Relaxed structures: Cmcm ZrSi2(021) on R-3 ZnPtF6(12-32)

2 cells of ZrSi2(021) on 1 of ZnPtF6(12-32), with [100] along [2-201]; the film is strained by +4.9% and −4.6% in the plane and +0.4% along its normal. The learned potential PET-MAD placed the film on the substrate, for up to three pairs of terminations. DFT then relaxed up to 6 Å on each side of the interface, with the rest of the substrate held and the rest of the film rigid, and the same atoms of each slab alone.

The interface (72 F, 12 Pt, 32 Si, 12 Zn and 16 Zr atoms), relaxed in r2SCAN+rVV10:
144
Lattice="7.2705 0 0 2.5745 8.372 0 0 0 46.08" pbc="T T F"
F 2.331 7.39 6.83
F 2.736 4.718 6.885
F 7.511 5.755 7.502
Pt 2.107 6.01 8.097
F 6.152 8.159 8.261
F 3.193 2.418 8.485
Zn 5.889 6.264 8.46
F 3.979 6.233 8.688
F 1.095 0.754 8.955
F 8.678 7.393 9.369
F 1.829 4.603 9.473
Pt 2.902 0.978 9.666
Zn 6.599 0.844 9.827
F 6.859 2.808 9.965
F 6.596 5.555 10.088
F 4.714 1.176 10.355
F 4.438 3.971 10.506
F 5.226 7.774 10.886
F 2.221 2.171 11.025
Zn 2.564 4.138 11.256
Pt 6.207 4.086 11.306
F 7.309 0.449 11.616
F 2.948 6.084 11.573
F 7.986 4.261 12.071
F 7.715 7.165 12.082
F 5.839 2.632 12.531
F 5.538 5.394 12.574
Zn 5.843 7.381 12.801
Pt 9.496 7.365 12.851
F 3.641 0.949 13.126
F 3.278 3.695 13.115
F 1.143 2.036 13.628
F 4.006 7.583 13.591
F 6.203 0.299 14.093
F 1.871 5.924 14.103
Pt 2.928 2.256 14.388
Zn 6.563 2.256 14.388
F 6.923 4.215 14.683
F 6.56 6.961 14.673
F 4.713 2.477 15.148
F 4.425 5.302 15.185
F 2.578 0.818 15.66
F 2.215 3.564 15.65
Zn 2.575 5.522 15.945
Pt 6.21 5.522 15.945
F 7.267 1.855 16.23
F 2.934 7.48 16.24
F 5.132 0.195 16.742
F 7.995 5.743 16.706
F 5.86 4.083 17.218
F 5.496 6.83 17.208
Zn 3.282 0.416 17.503
Pt 6.917 0.416 17.503
F 3.641 2.374 17.798
F 3.278 5.12 17.787
F 1.431 0.636 18.263
F 1.143 3.461 18.3
F 6.203 1.724 18.765
F 9.141 7.349 18.775
Pt 2.928 3.681 19.06
Zn 6.563 3.681 19.06
F 3.985 0.014 19.345
F 6.923 5.639 19.355
F 4.713 3.902 19.82
F 4.425 6.727 19.857
F 2.578 2.243 20.333
F 2.215 4.989 20.322
Pt 6.199 6.943 20.612
Zn 2.597 6.965 20.556
F 7.431 0.616 20.853
F 7.205 3.268 20.947
F 4.934 1.732 21.415
F 7.98 7.095 21.407
F 5.84 5.51 21.878
F 5.515 8.231 21.883
Pt 6.713 1.837 22.172
Zn 3.126 1.841 22.298
F 3.228 6.861 22.359
F 3.3 3.827 22.578
F 1.223 1.807 22.945
F 6.183 0.488 23.464
F 5.923 3.077 23.465
Zn 6.372 5.003 23.717
Zn 9.147 6.952 23.654
F 8.166 4.172 23.866
F 3.53 1.281 24.16
F 7.32 6.648 24.198
Pt 2.763 4.662 24.252
F 4.623 5.284 24.557
F 3.357 7.822 25.216
Pt 3.356 0.098 25.852
F 2.214 5.429 26.028
F 1.388 3.103 26.133
F 6.197 0.872 26.194
F 4.455 2.877 26.262
F 6.105 4.597 26.422
Si 3.937 7.768 26.803
Si 7.873 7.972 26.926
Si 5.504 3.337 27.441
Si 1.755 3.211 27.703
Zr 5.822 6.16 28.035
Zr 2.186 6.11 28.086
Zr 3.425 1.257 28.376
Zr 7.072 1.315 28.404
Si 3.804 4.117 28.95
Si 7.386 4.189 29.078
Si 4.091 7.712 29.332
Si 7.721 7.716 29.31
Si 1.681 1.475 30.368
Si 5.316 1.488 30.361
Si 1.995 5.037 30.679
Si 5.615 5.069 30.702
Zr 5.901 7.784 31.398
Zr 9.534 7.77 31.373
Zr 3.642 3.08 31.639
Zr 7.268 3.07 31.645
Si 3.912 5.813 32.364
Si 7.547 5.813 32.364
Si 1.595 0.944 32.685
Si 5.23 0.944 32.685
Si 1.858 3.143 33.663
Si 5.494 3.143 33.663
Si 2.118 6.646 33.982
Si 5.753 6.646 33.982
Zr 3.437 1.007 34.667
Zr 7.073 1.007 34.667
Zr 3.787 4.702 34.939
Zr 7.422 4.702 34.939
Si 4.032 7.425 35.62
Si 7.668 7.425 35.62
Si 1.747 2.536 36.014
Si 5.383 2.536 36.014
Si 1.995 4.729 36.964
Si 5.63 4.729 36.964
Si 5.882 8.329 37.326
Si 9.517 8.329 37.326
Zr 3.615 2.713 38.041
Zr 7.25 2.713 38.041
Zr 3.916 6.339 38.209
Zr 7.551 6.339 38.209
Si 1.519 0.6 38.843
Si 5.154 0.6 38.843
Si 1.979 4.525 39.292
Si 5.614 4.525 39.292

The strained slab of Cmcm ZrSi2(021) alone (32 Si and 16 Zr atoms), relaxed in r2SCAN+rVV10:
48
Lattice="7.2705 0 0 2.5745 8.372 0 0 0 25.6" pbc="T T F"
Si 4.204 8.059 6.685
Si 7.839 8.059 6.685
Si 2.078 3.615 7.07
Si 5.713 3.615 7.07
Zr 2.292 6.269 7.751
Zr 5.927 6.27 7.751
Zr 3.573 1.471 7.943
Zr 7.208 1.472 7.943
Si 3.916 4.236 8.62
Si 7.551 4.236 8.62
Si 4.198 7.896 8.997
Si 7.833 7.896 8.997
Si 1.82 1.689 9.946
Si 5.455 1.689 9.946
Si 2.136 5.15 10.326
Si 5.771 5.15 10.326
Zr 6.015 7.892 11.01
Zr 9.65 7.892 11.01
Zr 3.76 3.196 11.305
Zr 7.395 3.196 11.305
Si 4.032 5.928 11.99
Si 7.668 5.928 11.99
Si 1.716 1.06 12.312
Si 5.351 1.06 12.312
Si 1.979 3.259 13.289
Si 5.614 3.259 13.289
Si 2.238 6.761 13.609
Si 5.874 6.761 13.609
Zr 3.558 1.122 14.293
Zr 7.193 1.122 14.293
Zr 3.907 4.817 14.565
Zr 7.543 4.817 14.565
Si 4.153 7.54 15.247
Si 7.788 7.54 15.247
Si 1.868 2.652 15.641
Si 5.503 2.652 15.641
Si 2.115 4.844 16.59
Si 5.75 4.844 16.59
Si 3.428 0.072 16.953
Si 7.063 0.072 16.953
Zr 3.735 2.829 17.667
Zr 7.37 2.829 17.667
Zr 4.036 6.455 17.835
Zr 7.671 6.455 17.835
Si 1.64 0.715 18.47
Si 5.275 0.715 18.47
Si 2.1 4.641 18.918
Si 5.735 4.641 18.918
